Relaxed point defects in Ag3InGa2Se6 (I-4)

Each is one defect in a periodic cell, named by the atoms that it adds and removes. Nearby atoms may have rearranged, and its site needn't be the most stable one. Unless it was free, the lattice is the bulk crystal's, which may come from another functional.

V in place of one Ag atom (Ag23Ga16In8Se48V, charge +4), relaxed in r2SCAN+rVV10:
96
Lattice="0 12.0545 0 12.0545 0 0 3.0136 3.0136 -16.8429" pbc="T T T"
Ag 3.022 9.046 -16.8
Ag 9.036 9.058 -16.837
Ga 6.035 6.065 -16.746
Ga 12.045 12.02 -16.741
Se 13.77 4.585 -15.646
Se 4.31 13.5 -15.629
Se 7.519 4.653 -15.506
Se 10.566 7.312 -15.53
Se 4.501 7.362 -15.456
Se 13.583 10.723 -15.455
Se 7.499 10.773 -15.511
Se 10.555 13.422 -15.502
Ag 5.959 2.963 -14.167
Ag 12.135 3.058 -14.188
Ga 9.032 6.011 -14.156
Ag 12.027 9.011 -14.134
Ag 6.046 9.067 -14.109
Ga 9.04 12.069 -14.144
Ga 3.144 6.002 -14.017
Ga 2.883 12.081 -14.01
Se 10.457 4.569 -12.859
Se 13.683 7.426 -12.836
Se 7.659 7.456 -12.812
Se 10.42 10.618 -12.811
Se 4.391 10.661 -12.821
Se 7.627 13.505 -12.836
Se 4.454 4.533 -12.701
Se 13.611 13.545 -12.699
In 9.039 3.017 -11.285
Ag 6.083 6.037 -11.264
Ag 12.036 6.02 -11.343
In 3.018 9.033 -11.261
In 9.04 9.038 -11.251
Ag 12.003 12.02 -11.252
Ag 6.039 12.056 -11.315
In 3.008 3.008 -11.136
Se 7.468 4.416 -9.774
Se 13.447 4.481 -9.772
Se 4.625 7.631 -9.795
Se 10.64 7.601 -9.808
Se 13.466 10.429 -9.792
Se 7.436 10.458 -9.795
Se 4.632 13.616 -9.754
Se 10.621 13.673 -9.782
Ga 6.046 2.998 -8.42
Ga 12.034 3.048 -8.43
Ag 3.036 6.047 -8.394
Ag 9.045 6.036 -8.399
Ga 6.042 9.043 -8.422
Ga 12.051 9.001 -8.436
Ag 3.009 12.008 -8.397
Ag 9.018 12.071 -8.424
Se 1.429 1.63 -7.112
Se 4.621 4.412 -7.072
Se 7.449 7.637 -7.054
Se 10.616 10.429 -7.114
Se 7.454 1.606 -7.03
Se 10.638 4.447 -7.039
Se 1.405 7.613 -7.046
Se 4.622 10.433 -7.039
In 12.055 12.052 -5.72
In 6.034 6.019 -5.613
In 6.028 12.052 -5.585
Ag 3.003 3.029 -5.542
Ag 9.025 3.064 -5.518
In 12.061 6.022 -5.548
Ag 3.046 8.98 -5.531
Ag 9.069 9.025 -5.529
Se 1.514 10.606 -4.153
Se 10.55 1.438 -4.14
Se 4.406 1.387 -4.042
Se 1.562 4.591 -4
Se 7.598 4.66 -4.03
Se 4.467 7.385 -4.038
Se 10.509 7.458 -3.997
Se 7.649 10.666 -4.042
Ga 9.058 12.178 -2.85
Ga 3.001 11.918 -2.85
Ag 6.003 3.03 -2.711
Ga 3.013 6.014 -2.71
Ga 9.054 6.04 -2.707
Ag 6.051 9.018 -2.714
Ag 12.093 2.937 -2.617
Ag 12.033 9.116 -2.622
Se 7.707 1.477 -1.398
Se 4.351 10.572 -1.392
Se 4.311 4.494 -1.321
Se 10.404 4.53 -1.344
Se 1.659 7.523 -1.349
Se 7.753 7.563 -1.326
Se 1.588 1.281 -1.226
Se 10.486 10.767 -1.227
Ga 8.998 3.025 -0.119
Ga 3.047 9.034 -0.11
V 12.053 0.002 -0.008
Ag 6.03 12.054 -0.018

V in place of one Ag atom (Ag23Ga16In8Se48V, atomic moments summing to 3.2 μB), relaxed in r2SCAN+rVV10:
96
Lattice="0 12.0545 0 12.0545 0 0 3.0136 3.0136 -16.8429" pbc="T T T"
Ag 8.996 9.063 -16.752
Ag 3.095 8.991 -16.742
Se 7.534 4.674 -15.497
Se 13.558 4.676 -15.519
Se 10.55 7.346 -15.506
Se 13.575 10.735 -15.529
Se 4.534 13.404 -15.493
Se 10.576 13.403 -15.493
Se 4.538 7.272 -15.401
Se 7.538 10.798 -15.43
V 6.028 9.045 -14.355
Ga 9.028 6.029 -14.17
Ag 12.072 9.047 -14.168
Ga 3.029 12.049 -14.173
Ag 6.03 3.017 -14.077
Ag 12.072 3.038 -14.084
Ga 2.953 5.955 -14.083
Ga 9.108 12.109 -14.095
Se 7.603 7.597 -12.929
Se 4.452 10.491 -12.916
Se 10.399 4.623 -12.771
Se 13.656 7.453 -12.783
Se 10.461 10.618 -12.786
Se 7.671 13.493 -12.756
Se 13.705 13.457 -12.783
Se 4.387 4.578 -12.74
Ag 6.071 6.102 -11.394
Ag 6.006 11.969 -11.391
Ag 12.064 6.003 -11.278
In 3.02 9.021 -11.267
In 9.027 9.067 -11.272
Ag 12.057 12.057 -11.286
In 3.007 2.977 -11.227
In 9.045 3.031 -11.229
Se 13.474 4.409 -9.761
Se 7.405 4.454 -9.819
Se 4.626 7.614 -9.799
Se 10.612 7.626 -9.809
Se 7.428 10.46 -9.781
Se 13.489 10.452 -9.79
Se 4.649 13.608 -9.821
Se 10.638 13.654 -9.769
Ga 6.02 3.007 -8.454
Ga 12.042 9.037 -8.452
Ga 12.048 3.006 -8.408
Ag 9.016 6.02 -8.413
Ag 3.006 6.054 -8.402
Ga 6.017 9.035 -8.429
Ag 3.018 12.081 -8.399
Ag 9.032 12.051 -8.388
Se 7.439 1.63 -7.069
Se 4.606 4.412 -7.088
Se 10.633 4.429 -7.068
Se 1.396 7.647 -7.065
Se 7.431 7.637 -7.062
Se 4.606 10.442 -7.067
Se 10.638 10.434 -7.068
Se 1.413 1.611 -7.047
In 6.032 6.004 -5.605
In 12.047 6.032 -5.592
In 12.052 12.042 -5.6
In 6.027 12.06 -5.613
Ag 3.016 3.036 -5.504
Ag 9.048 3.022 -5.504
Ag 3.008 9.042 -5.5
Ag 9.031 9.032 -5.502
Se 4.458 1.389 -4.067
Se 10.493 1.386 -4.066
Se 4.458 7.398 -4.072
Se 1.566 10.67 -4.052
Se 7.589 10.68 -4.069
Se 1.563 4.649 -4.046
Se 7.606 4.646 -4.044
Se 10.48 7.417 -4.047
Ag 6.008 3.029 -2.686
Ag 12.027 3.032 -2.669
Ga 3.019 6.03 -2.712
Ga 9.04 6.04 -2.689
Ag 6.032 9.025 -2.702
Ag 12.08 9.017 -2.673
Ga 3.018 12.059 -2.722
Ga 9.04 12.063 -2.728
Se 1.677 1.496 -1.365
Se 7.724 1.514 -1.369
Se 10.356 10.548 -1.38
Se 4.361 10.565 -1.361
Se 4.335 4.539 -1.322
Se 10.384 4.565 -1.31
Se 1.701 7.513 -1.317
Se 7.685 7.515 -1.322
Ag 6.054 0.007 -0.002
Ga 3.029 2.971 -0.021
Ga 9.049 3.016 -0.018
Ga 9.038 9.044 -0.024
Ga 3.014 9.082 -0.022
Ag 12.05 12.019 -0.021

V in place of one Ag atom (Ag23Ga16In8Se48V, charge +1, atomic moments summing to 2.6 μB), relaxed in r2SCAN+rVV10:
96
Lattice="0 12.0545 0 12.0545 0 0 3.0136 3.0136 -16.8429" pbc="T T T"
Ag 9.045 3.013 -16.826
Ga 5.997 6.006 -16.808
Ag 3.018 9.042 -16.838
Ga 12.096 12.075 -16.807
V 3.017 3.012 -16.597
Se 13.583 4.786 -15.58
Se 4.504 13.289 -15.591
Se 7.516 4.677 -15.492
Se 4.52 7.37 -15.484
Se 10.527 7.361 -15.508
Se 7.556 10.71 -15.512
Se 13.566 10.708 -15.478
Se 10.565 13.396 -15.493
Ag 5.935 2.964 -14.21
Ag 12.142 3.052 -14.205
Ga 9.036 6.012 -14.153
Ga 9.038 12.064 -14.156
Ga 3.042 6.06 -14.107
Ag 6.056 9.04 -14.114
Ag 12.02 9.038 -14.112
Ga 2.991 12.022 -14.107
Se 4.395 4.571 -12.793
Se 10.441 4.559 -12.842
Se 7.667 7.443 -12.785
Se 13.668 7.46 -12.79
Se 4.415 10.619 -12.788
Se 10.409 10.637 -12.784
Se 7.631 13.512 -12.84
Se 13.687 13.503 -12.792
In 9.034 3.011 -11.288
Ag 6.028 6.015 -11.308
Ag 12.033 5.994 -11.331
In 3.016 9.036 -11.256
In 9.041 9.038 -11.254
Ag 6.047 12.073 -11.317
Ag 12.052 12.056 -11.304
In 3.015 3.009 -11.222
Se 7.445 4.416 -9.791
Se 13.463 4.437 -9.78
Se 4.621 7.629 -9.788
Se 10.645 7.614 -9.801
Se 13.469 10.448 -9.792
Se 7.439 10.458 -9.792
Se 4.619 13.64 -9.773
Se 10.627 13.661 -9.798
Ga 6.04 3 -8.422
Ga 12.034 3.024 -8.436
Ag 3.024 6.033 -8.396
Ag 9.032 6.034 -8.408
Ga 6.032 9.049 -8.428
Ga 12.056 9.022 -8.44
Ag 3.012 12.032 -8.388
Ag 9.024 12.069 -8.404
Se 1.403 1.613 -7.087
Se 4.621 4.409 -7.067
Se 10.635 4.432 -7.061
Se 1.415 7.633 -7.058
Se 7.444 7.645 -7.061
Se 10.637 10.44 -7.092
Se 7.438 1.607 -7.03
Se 4.633 10.448 -7.04
In 6.03 6.027 -5.609
In 12.057 6.027 -5.59
In 12.052 12.048 -5.634
In 6.033 12.053 -5.552
Ag 3.006 3.007 -5.528
Ag 9.03 3.046 -5.5
Ag 3.042 9.013 -5.51
Ag 9.051 9.047 -5.512
Se 10.51 1.407 -4.088
Se 1.549 4.607 -4.055
Se 1.551 10.642 -4.093
Se 4.417 1.379 -4.031
Se 7.596 4.671 -4.045
Se 4.461 7.383 -4.044
Se 10.513 7.445 -4.049
Se 7.639 10.676 -4.022
Ag 6.017 3.027 -2.7
Ga 3.006 5.985 -2.729
Ga 9.059 6.059 -2.729
Ag 6.044 9.019 -2.694
Ga 2.984 11.998 -2.73
Ga 9.071 12.114 -2.724
Ag 12.089 2.96 -2.643
Ag 12.033 9.091 -2.64
Se 7.7 1.505 -1.365
Se 10.379 4.545 -1.382
Se 1.688 7.504 -1.384
Se 4.36 10.554 -1.372
Se 4.297 4.481 -1.342
Se 7.77 7.569 -1.343
Se 1.611 1.364 -1.246
Se 10.45 10.69 -1.249
Ga 8.983 3.082 -0.081
Ga 3.085 8.973 -0.089
Ag 6.034 6.025 -0.049

V in place of one Ag atom (Ag53Ga36In18Se108V, charge +2, atomic moments summing to 1.8 μB), relaxed in r2SCAN+rVV10:
216
Lattice="18.0818 0 0 0 18.0818 0 9.0409 9.0409 16.8429" pbc="T T T"
Ag 6.047 0.014 0.01
Ag 6.016 6.005 -0.002
Ag 12.08 6.013 0.024
Ag 18.066 6.045 0.007
Ag 0.016 12.036 0.004
Ag 6.004 12.07 0.025
Ag 12.034 18.068 0.004
Ga 3.013 3.037 0.083
Ga 15.061 15.048 0.086
Se 16.714 1.633 1.254
Se 10.555 1.686 1.339
Se 7.522 4.325 1.345
Se 13.617 4.297 1.349
Se 4.529 7.716 1.33
Se 10.551 7.706 1.34
Se 7.527 10.369 1.342
Se 13.549 10.365 1.331
Se 4.466 13.786 1.348
Se 10.559 13.751 1.34
Se 1.368 16.446 1.261
Se 7.528 16.393 1.34
Se 4.51 1.666 1.362
Se 1.485 4.357 1.37
Se 16.576 7.725 1.353
Se 1.505 10.357 1.354
Se 16.595 13.725 1.366
Se 13.565 16.416 1.366
Ga 6.03 3.013 2.714
Ga 12.064 2.997 2.686
Ag 9.038 6.02 2.704
Ag 15.078 6.033 2.707
Ag 3.031 6.052 2.72
Ga 6.028 9.041 2.693
Ga 12.047 9.036 2.688
Ga 18.081 9.04 2.708
Ag 3.004 12.05 2.706
Ag 15.051 12.029 2.718
Ag 9.043 12.055 2.699
Ga 6.016 15.086 2.69
Ga 12.043 15.065 2.714
Ag 2.965 18.037 2.661
Ag 9.041 18.081 2.7
Ag 15.116 18.128 2.66
Ga 18.167 3.005 2.781
Ga 17.99 15.075 2.783
Se 10.687 4.437 4.036
Se 16.697 4.41 4.038
Se 7.406 7.599 4.046
Se 13.436 7.596 4.042
Se 4.638 10.479 4.046
Se 10.67 10.473 4.048
Se 7.39 13.636 4.033
Se 13.434 13.626 4.05
Se 19.461 13.668 4.036
Se 4.614 16.521 4.032
Se 13.46 19.637 4.028
Se 4.641 4.45 4.053
Se 19.455 7.591 4.059
Se 16.704 10.484 4.06
Se 10.671 16.513 4.055
Se 16.656 16.545 4.108
Se 7.403 19.644 4.052
Se 19.499 19.614 4.105
Ag 9.045 3.006 5.505
Ag 15.053 3.002 5.528
Ag 3.009 9.042 5.517
Ag 9.034 9.035 5.513
Ag 15.063 9.03 5.512
Ag 3.02 15.07 5.532
Ag 9.024 15.068 5.505
Ag 3.041 3.023 5.55
In 6.029 6.03 5.584
In 12.057 6.021 5.576
In 18.082 6.011 5.587
In 12.048 12.045 5.581
In 6.021 12.056 5.578
In 18.078 12.065 5.587
Ag 15.033 15.05 5.551
In 6.012 18.08 5.585
In 12.065 18.079 5.583
In 18.08 18.079 5.668
Se 7.632 4.602 7.041
Se 10.451 7.435 7.045
Se 16.481 7.431 7.048
Se 7.631 10.646 7.046
Se 13.664 10.639 7.048
Se 10.45 13.477 7.039
Se 10.455 19.492 7.049
Se 13.657 4.609 7.056
Se 19.684 4.608 7.064
Se 4.419 7.44 7.05
Se 19.681 10.648 7.05
Se 4.426 13.471 7.061
Se 16.479 13.471 7.064
Se 7.626 16.672 7.05
Se 13.651 16.673 7.075
Se 19.696 16.653 7.089
Se 4.43 19.489 7.076
Se 16.464 19.508 7.087
Ga 9.042 6.017 8.393
Ga 15.071 6.02 8.41
Ga 21.101 6.029 8.414
Ag 12.055 9.036 8.41
Ag 18.075 9.042 8.435
Ag 6.018 9.052 8.413
Ga 9.043 12.062 8.392
Ga 15.06 12.051 8.415
Ga 21.089 12.062 8.413
Ag 6.019 15.083 8.434
Ag 12.038 15.068 8.436
Ga 9.041 18.084 8.416
Ga 15.056 18.08 8.441
Ga 21.105 18.082 8.441
Ag 6.031 21.103 8.438
Ag 12.053 21.091 8.427
Ag 18.082 21.102 8.45
Ag 18.066 15.065 8.455
Se 7.612 7.42 9.753
Se 13.654 7.434 9.772
Se 19.692 7.436 9.787
Se 10.469 10.663 9.758
Se 16.473 10.653 9.793
Se 22.509 10.654 9.778
Se 7.636 13.467 9.763
Se 13.652 13.463 9.779
Se 19.682 13.458 9.789
Se 10.449 16.678 9.796
Se 16.476 16.682 9.801
Se 22.518 16.682 9.807
Se 7.631 19.493 9.792
Se 13.645 19.489 9.799
Se 19.688 19.491 9.792
Se 10.448 22.701 9.77
Se 16.481 22.713 9.792
Se 22.509 22.707 9.785
In 9.04 9.039 11.169
In 15.057 9.04 11.244
In 21.106 9.044 11.245
Ag 12.052 12.067 11.327
Ag 18.084 12.059 11.341
Ag 24.099 12.092 11.301
In 9.039 15.057 11.251
In 15.063 15.064 11.258
In 21.088 15.073 11.253
Ag 18.089 18.089 11.342
In 9.041 21.108 11.252
In 15.075 21.093 11.251
In 21.098 21.101 11.257
Ag 12.074 24.08 11.303
Ag 18.092 24.111 11.34
Ag 24.116 24.1 11.325
Ag 12.054 18.081 11.351
Ag 24.115 18.096 11.354
Se 10.574 7.62 12.733
Se 7.507 10.461 12.733
Se 16.632 7.665 12.778
Se 22.705 7.662 12.801
Se 13.464 10.423 12.804
Se 19.532 10.415 12.783
Se 10.595 13.659 12.811
Se 16.636 13.683 12.795
Se 22.667 13.687 12.789
Se 7.481 16.449 12.79
Se 13.487 16.435 12.807
Se 19.525 16.452 12.795
Se 10.603 19.72 12.79
Se 16.641 19.715 12.792
Se 22.676 19.732 12.805
Se 7.488 22.506 12.812
Se 13.503 22.48 12.79
Se 19.532 22.484 12.798
Ga 12.051 8.953 14.051
Ga 18.08 9.04 14.126
Ga 24.112 9.131 14.054
Ag 21.071 12.073 14.135
Ga 12.038 15.059 14.146
Ga 18.078 15.074 14.14
Ga 24.109 15.076 14.121
Ga 12.059 21.093 14.121
Ga 18.086 21.094 14.139
Ga 24.127 21.106 14.144
Ag 15.093 24.098 14.142
Ag 9.082 12.005 14.19
Ag 15.075 12.05 14.158
Ag 9.042 18.084 14.161
Ag 15.066 18.087 14.158
Ag 21.102 18.082 14.157
Ag 21.095 24.12 14.156
Ag 8.998 24.161 14.194
Se 16.766 10.541 15.488
Se 22.764 10.526 15.473
Se 13.34 13.514 15.497
Se 19.407 13.578 15.509
Se 25.456 13.555 15.476
Se 10.726 16.562 15.502
Se 16.749 16.565 15.499
Se 22.793 16.558 15.498
Se 13.369 19.607 15.498
Se 19.413 19.598 15.497
Se 25.434 19.601 15.501
Se 10.707 22.609 15.476
Se 16.756 22.585 15.508
Se 22.824 22.65 15.494
Se 13.397 25.641 15.476
Se 19.397 25.621 15.485
Se 10.681 10.411 15.575
Se 25.479 25.753 15.578
V 9.042 9.036 16.832
Ga 18.083 12.056 16.837
Ga 24.089 12.055 16.753
Ga 12.054 18.082 16.837
Ga 18.082 18.081 16.838
Ga 24.107 18.081 16.838
Ag 21.108 21.117 16.832
Ga 12.071 24.11 16.755
Ga 18.081 24.106 16.834

Mn in place of one Ga atom (Ag24Ga15In8MnSe48, charge +4, atomic moments summing to 2.2 μB), relaxed in r2SCAN+rVV10:
96
Lattice="0 12.0545 0 12.0545 0 0 3.0136 3.0136 -16.8429" pbc="T T T"
Mn 6.024 6.045 -16.831
Ga 12.056 6.031 -16.821
Ag 3.024 9.055 -16.81
Ag 9.036 15.052 -16.812
Se 7.572 4.7 -15.508
Se 13.571 4.69 -15.484
Se 4.475 7.363 -15.493
Se 10.531 7.371 -15.488
Se 7.528 10.689 -15.532
Se 13.551 10.728 -15.505
Se 4.535 13.414 -15.514
Se 10.546 13.378 -15.504
Ga 9.025 12.037 -14.168
Ga 3.016 12.073 -14.172
Ag 6.069 3.045 -14.142
Ag 12.062 2.987 -14.13
Ga 2.988 6.033 -14.109
Ga 9.05 6.02 -14.112
Ag 5.987 9.027 -14.143
Ag 12.057 9.047 -14.127
Se 4.415 4.6 -12.792
Se 10.46 4.588 -12.779
Se 7.637 7.466 -12.797
Se 13.644 7.468 -12.766
Se 4.399 10.617 -12.812
Se 10.42 10.617 -12.799
Se 7.64 13.488 -12.811
Se 13.688 13.488 -12.788
In 3.037 3.008 -11.254
In 9.05 3.001 -11.267
Ag 6.036 6.031 -11.293
Ag 12.05 6.021 -11.28
In 3.008 9.049 -11.251
In 9.025 9.043 -11.254
Ag 6.026 12.04 -11.331
Ag 12.062 12.036 -11.335
Se 7.449 4.427 -9.793
Se 13.474 4.421 -9.789
Se 4.607 7.621 -9.78
Se 10.642 7.633 -9.78
Se 7.429 10.472 -9.785
Se 13.472 10.48 -9.782
Se 4.631 13.631 -9.785
Se 10.647 13.624 -9.803
Ga 6.041 3.004 -8.428
Ga 12.046 2.995 -8.442
Ag 3.009 6.015 -8.411
Ag 9.033 6.033 -8.422
Ga 6.015 9.05 -8.424
Ga 12.057 9.061 -8.424
Ag 3.026 12.06 -8.391
Ag 9.041 12.051 -8.405
Se 1.421 1.615 -7.057
Se 7.467 1.619 -7.052
Se 4.612 4.418 -7.074
Se 10.629 4.418 -7.087
Se 1.422 7.636 -7.069
Se 7.454 7.647 -7.065
Se 10.631 10.453 -7.052
Se 4.606 10.454 -7.046
In 6.034 6.026 -5.608
In 12.068 6.003 -5.612
In 6.023 12.08 -5.596
In 12.056 12.063 -5.59
Ag 3.021 3.031 -5.521
Ag 9.075 3.023 -5.505
Ag 3.002 9.046 -5.517
Ag 9.05 9.045 -5.497
Se 4.458 1.418 -4.052
Se 7.599 4.627 -4.055
Se 4.455 7.434 -4.081
Se 10.485 7.395 -4.078
Se 1.569 10.655 -4.053
Se 7.607 10.686 -4.064
Se 10.485 1.402 -4.036
Se 1.566 4.624 -4.041
Ag 6.016 3.058 -2.673
Ga 3.017 6.043 -2.734
Ga 9.056 6.012 -2.709
Ag 12.043 9.015 -2.708
Ag 6.032 9.057 -2.726
Ga 3.012 12.063 -2.729
Ga 9.026 12.074 -2.687
Ag 12.075 2.965 -2.648
Se 1.675 7.521 -1.355
Se 7.709 7.541 -1.387
Se 4.358 10.566 -1.362
Se 10.374 10.554 -1.366
Se 1.694 1.472 -1.329
Se 7.679 1.52 -1.322
Se 10.392 4.52 -1.327
Se 4.341 4.567 -1.343
Ag 12.041 0.004 -0.013
Ag 6.067 6.024 -0.039
Ga 3.012 9.044 -0.026
Ga 9.037 9.046 -0.024

Mn in place of one Ga atom (Ag24Ga15In8MnSe48, charge +2, atomic moments summing to 2.2 μB), relaxed in r2SCAN+rVV10:
96
Lattice="0 12.0545 0 12.0545 0 0 3.0136 3.0136 -16.8429" pbc="T T T"
Ag 9.048 3.007 -16.785
Mn 6.043 6.045 -16.824
Ga 12.055 6.029 -16.83
Ag 3.016 9.057 -16.826
Se 7.577 4.709 -15.494
Se 13.571 4.698 -15.487
Se 4.472 7.357 -15.51
Se 10.535 7.357 -15.491
Se 7.517 10.697 -15.52
Se 13.557 10.729 -15.504
Se 4.531 13.407 -15.516
Se 10.557 13.362 -15.498
Ga 9.029 12.033 -14.169
Ga 3.014 12.07 -14.173
Ag 6.072 3.034 -14.145
Ag 12.064 2.997 -14.123
Ga 2.995 6.039 -14.117
Ga 9.065 6.015 -14.109
Ag 5.975 9.011 -14.148
Ag 12.04 9.05 -14.121
Se 4.406 4.591 -12.803
Se 10.454 4.58 -12.767
Se 7.649 7.469 -12.803
Se 13.661 7.476 -12.773
Se 4.398 10.621 -12.812
Se 10.411 10.62 -12.788
Se 7.652 13.485 -12.807
Se 13.693 13.481 -12.785
In 3.033 3.007 -11.258
In 9.041 3.004 -11.257
Ag 6.032 6.026 -11.315
Ag 12.06 6.024 -11.294
In 3.015 9.049 -11.254
In 9.025 9.043 -11.251
Ag 6.027 12.044 -11.33
Ag 12.055 12.041 -11.316
Se 7.445 4.433 -9.792
Se 13.473 4.415 -9.789
Se 4.614 7.628 -9.788
Se 10.64 7.633 -9.786
Se 7.426 10.466 -9.781
Se 13.473 10.469 -9.78
Se 4.634 13.643 -9.787
Se 10.639 13.634 -9.792
Ga 6.045 3.017 -8.429
Ga 12.05 2.998 -8.438
Ag 3.003 6.028 -8.416
Ag 9.036 6.039 -8.406
Ga 6.012 9.048 -8.421
Ga 12.053 9.049 -8.429
Ag 9.038 12.047 -8.399
Ag 3.028 12.064 -8.4
Se 1.417 1.611 -7.061
Se 7.454 1.616 -7.057
Se 4.614 4.425 -7.076
Se 10.635 4.414 -7.08
Se 1.415 7.637 -7.065
Se 7.443 7.649 -7.059
Se 10.641 10.448 -7.055
Se 4.61 10.457 -7.046
In 6.025 6.03 -5.605
In 12.062 6.006 -5.612
In 6.024 12.079 -5.589
In 12.057 12.06 -5.593
Ag 3.022 3.023 -5.523
Ag 9.053 3.021 -5.511
Ag 3.005 9.047 -5.516
Ag 9.052 9.04 -5.5
Se 10.484 1.4 -4.05
Se 1.565 4.629 -4.053
Se 7.601 4.641 -4.061
Se 4.459 7.435 -4.072
Se 10.487 7.392 -4.073
Se 1.573 10.667 -4.055
Se 7.607 10.684 -4.07
Se 4.461 1.411 -4.042
Ag 12.079 2.961 -2.667
Ag 6.031 3.068 -2.666
Ga 3.013 6.043 -2.743
Ga 9.055 6.018 -2.705
Ag 12.043 9.027 -2.708
Ag 6.034 9.065 -2.704
Ga 3.014 12.063 -2.716
Ga 9.03 12.07 -2.703
Se 4.327 4.558 -1.36
Se 1.681 7.522 -1.365
Se 7.714 7.527 -1.373
Se 10.367 10.556 -1.369
Se 1.701 1.487 -1.324
Se 7.69 1.51 -1.331
Se 10.386 4.512 -1.342
Se 4.352 10.572 -1.348
Ag 12.038 0.01 -0.011
Ag 6.041 6.01 -0.022
Ga 3.014 9.043 -0.027
Ga 9.043 9.035 -0.025

Mn in place of one Ga atom (Ag24Ga15In8MnSe48, atomic moments summing to 3.8 μB), relaxed in r2SCAN+rVV10:
96
Lattice="0 12.0545 0 12.0545 0 0 3.0136 3.0136 -16.8429" pbc="T T T"
Ag 9.082 9.067 -16.838
Ag 15.051 9.062 -16.805
Ag 9.092 15.032 -16.832
Ag 15.041 15.036 -16.835
Se 7.607 4.676 -15.534
Se 13.55 4.698 -15.495
Se 4.469 7.368 -15.504
Se 10.571 7.359 -15.497
Se 7.526 10.717 -15.49
Se 13.55 10.744 -15.489
Se 4.534 13.394 -15.479
Se 10.565 13.366 -15.483
Ga 9.058 6.009 -14.174
Ga 2.985 6.065 -14.16
Ga 9.028 12.05 -14.156
Ga 3.017 12.063 -14.152
Ag 12.056 3.012 -14.103
Ag 6.078 3.065 -14.148
Ag 5.991 9.01 -14.138
Ag 12.057 9.054 -14.1
Se 4.386 4.604 -12.82
Se 10.429 4.593 -12.775
Se 7.657 7.445 -12.816
Se 13.659 7.462 -12.757
Se 4.394 10.618 -12.793
Se 10.407 10.628 -12.782
Se 7.65 13.498 -12.799
Se 13.69 13.482 -12.778
In 3.027 3.026 -11.276
In 9.035 3.016 -11.261
Ag 6.02 6.017 -11.333
Ag 12.042 6.014 -11.286
In 3.012 9.04 -11.261
In 9.024 9.024 -11.279
Ag 12.053 12.044 -11.308
Ag 6.028 12.055 -11.327
Se 7.437 4.433 -9.785
Se 13.477 4.42 -9.785
Se 4.619 7.628 -9.792
Se 10.626 7.63 -9.784
Se 7.435 10.451 -9.799
Se 13.47 10.454 -9.777
Se 4.621 13.661 -9.795
Se 10.634 13.651 -9.788
Ga 6.027 3.019 -8.428
Ga 12.056 3.006 -8.437
Ag 3.014 6.037 -8.405
Ag 9.034 6.027 -8.392
Ga 6.02 9.048 -8.433
Ga 12.045 9.04 -8.432
Ag 3.017 12.069 -8.407
Ag 9.025 12.05 -8.408
Se 1.419 1.62 -7.06
Se 7.437 1.613 -7.06
Se 4.611 4.419 -7.062
Se 10.655 4.42 -7.068
Se 1.405 7.636 -7.066
Se 7.432 7.647 -7.061
Se 4.618 10.462 -7.068
Se 10.641 10.455 -7.069
In 6.024 6.03 -5.592
In 12.076 6.012 -5.583
In 6.016 12.072 -5.579
In 12.064 12.056 -5.599
Ag 3.018 3.021 -5.486
Ag 9.048 3.019 -5.516
Ag 3.025 9.044 -5.532
Ag 9.046 9.048 -5.512
Se 10.494 1.393 -4.067
Se 7.605 4.647 -4.065
Se 4.455 7.427 -4.076
Se 10.489 7.409 -4.076
Se 1.571 10.651 -4.086
Se 7.603 10.682 -4.067
Se 4.45 1.384 -4.032
Se 1.583 4.65 -4.026
Ag 12.084 2.968 -2.67
Ag 6.008 3.065 -2.671
Ga 3.041 6.049 -2.685
Ga 9.058 6.027 -2.715
Ag 6.034 9.042 -2.696
Ag 12.056 9.037 -2.697
Ga 2.989 12.032 -2.704
Ga 9.044 12.066 -2.717
Se 7.712 1.511 -1.374
Se 10.386 4.526 -1.361
Se 7.732 7.533 -1.367
Se 4.344 10.547 -1.351
Se 10.358 10.551 -1.367
Se 1.66 1.422 -1.346
Se 4.368 4.593 -1.333
Se 1.681 7.538 -1.343
Mn 3.008 3.001 -0.021
Ga 9.046 3.013 -0.017
Ga 3.014 9.044 -0.001
Ga 9.043 9.042 -0.015
